Relaxed surfaces of Co5Ni2Pt5 (P-1)

Miller indices refer to the conventional cell with roughly a = 4.5 Å, b = 5.3 Å, c = 6.4 Å, alpha = 90.0°, beta = 88.6°, gamma = 90.0°. A slab's termination, or an adsorbate's site, needn't be the most stable one. Unless it was free, the lattice is the bulk crystal's, which may come from another functional.

A (001) slab with O added as an adsorbate (Co20Ni8OPt20, net moment 56 μB), relaxed in r2SCAN with the first 24 atoms held:
49
Lattice="4.4486 5.3808 0 -4.4774 5.3808 0 0 0 25.0102" pbc="T T F"
Pt 1.031 2.712 5.896
Pt -3.39 5.381 5.886
Pt 1.073 5.381 5.886
Pt 1.017 8.093 5.896
Ni -1.153 4.096 5.986
Ni 3.31 4.096 5.986
Co -1.155 6.687 6.032
Co 3.308 6.687 6.032
Co 0.396 1.293 8.006
Pt -1.827 2.71 8.031
Co 0.427 4.119 8.041
Co -1.867 5.399 8.039
Co 2.596 5.399 8.039
Co 0.381 6.674 8.006
Pt -1.841 8.091 8.031
Co 0.413 9.499 8.041
Co -2.554 4.097 10.064
Co 1.909 4.097 10.064
Ni -2.555 6.722 10.098
Ni 1.908 6.722 10.098
Pt -0.312 2.713 10.203
Pt -0.345 5.407 10.177
Pt 4.118 5.407 10.177
Pt -0.326 8.093 10.203
Pt 1.415 2.728 12.315
Pt -3.027 5.415 12.323
Pt 1.43 5.412 12.324
Pt 1.401 8.111 12.289
Ni -0.818 4.101 12.419
Ni -0.837 9.476 12.425
Co -0.802 1.339 12.451
Co -0.821 6.73 12.457
Co 0.663 6.702 14.441
Co 0.681 1.323 14.47
Pt -1.53 2.724 14.474
Co 0.731 4.134 14.507
Co -1.519 5.44 14.477
Co 2.944 5.416 14.47
Pt -1.553 8.113 14.513
Co 0.706 9.531 14.482
Co -2.192 4.157 16.444
Ni 2.27 6.682 16.498
Co 2.28 4.158 16.623
Pt -4.432 5.406 16.594
Pt 0.035 5.46 16.591
Pt 0.163 8.11 16.577
Pt -0.037 2.731 16.653
Ni -2.155 6.725 16.654
O 1.718 2.764 17.716

A (001) slab with O added as an adsorbate (Co20Ni8OPt20, net moment 55.8 μB), relaxed in r2SCAN with the first 24 atoms held:
49
Lattice="4.4486 5.3808 0 -4.4774 5.3808 0 0 0 25.0102" pbc="T T F"
Pt 1.031 2.712 5.896
Pt -3.39 5.381 5.886
Pt 1.073 5.381 5.886
Pt 1.017 8.093 5.896
Ni -1.153 4.096 5.986
Ni 3.31 4.096 5.986
Co -1.155 6.687 6.032
Co 3.308 6.687 6.032
Co 0.396 1.293 8.006
Pt -1.827 2.71 8.031
Co 0.427 4.119 8.041
Co -1.867 5.399 8.039
Co 2.596 5.399 8.039
Co 0.381 6.674 8.006
Pt -1.841 8.091 8.031
Co 0.413 9.499 8.041
Co -2.554 4.097 10.064
Co 1.909 4.097 10.064
Ni -2.555 6.722 10.098
Ni 1.908 6.722 10.098
Pt -0.312 2.713 10.203
Pt -0.345 5.407 10.177
Pt 4.118 5.407 10.177
Pt -0.326 8.093 10.203
Pt 1.398 2.726 12.312
Pt -3.04 5.412 12.324
Pt 1.42 5.412 12.326
Pt 1.389 8.108 12.303
Co -0.817 1.339 12.449
Ni -0.83 4.098 12.415
Co -0.833 6.728 12.444
Ni -0.848 9.483 12.409
Co 0.648 6.698 14.445
Co 0.666 1.309 14.47
Pt -1.559 2.705 14.484
Co 0.707 4.15 14.499
Co -1.522 5.423 14.454
Co 2.944 5.428 14.471
Pt -1.556 8.14 14.482
Co 0.687 9.548 14.499
Co -2.23 4.118 16.459
Ni -2.238 6.735 16.497
Pt 0.068 2.743 16.593
Co 2.22 4.047 16.58
Pt -0.055 5.425 16.576
Ni 2.241 6.747 16.588
Pt 0.068 8.076 16.581
Pt -4.365 5.429 16.693
O 2.749 5.383 17.728

A (001) slab with O added as an adsorbate (Co20Ni8OPt20, net moment 55.9 μB), relaxed in r2SCAN with the first 24 atoms held:
49
Lattice="4.4486 5.3808 0 -4.4774 5.3808 0 0 0 25.0102" pbc="T T F"
Pt 1.031 2.712 5.896
Pt -3.39 5.381 5.886
Pt 1.073 5.381 5.886
Pt 1.017 8.093 5.896
Ni -1.153 4.096 5.986
Ni 3.31 4.096 5.986
Co -1.155 6.687 6.032
Co 3.308 6.687 6.032
Co 0.396 1.293 8.006
Pt -1.827 2.71 8.031
Co 0.427 4.119 8.041
Co -1.867 5.399 8.039
Co 2.596 5.399 8.039
Co 0.381 6.674 8.006
Pt -1.841 8.091 8.031
Co 0.413 9.499 8.041
Co -2.554 4.097 10.064
Co 1.909 4.097 10.064
Ni -2.555 6.722 10.098
Ni 1.908 6.722 10.098
Pt -0.312 2.713 10.203
Pt -0.345 5.407 10.177
Pt 4.118 5.407 10.177
Pt -0.326 8.093 10.203
Pt 1.394 2.731 12.297
Pt -3.055 5.415 12.331
Pt 1.412 5.415 12.333
Pt 1.38 8.111 12.311
Co -0.828 1.342 12.45
Ni -0.843 4.1 12.417
Co -0.841 6.719 12.446
Ni -0.856 9.487 12.409
Co 0.652 1.339 14.464
Pt -1.557 2.725 14.491
Co 0.668 4.123 14.497
Co -1.549 5.412 14.466
Co 2.904 5.447 14.485
Co 0.634 6.7 14.461
Pt -1.572 8.121 14.456
Co 0.701 9.529 14.51
Co 2.213 4.159 16.44
Ni -2.255 6.711 16.484
Pt -0.002 0.04 16.593
Co -2.282 4.171 16.59
Pt -0.018 5.455 16.589
Ni 2.166 6.728 16.629
Pt -0.056 8.114 16.6
Pt 0.155 2.732 16.671
O -1.658 2.776 17.656
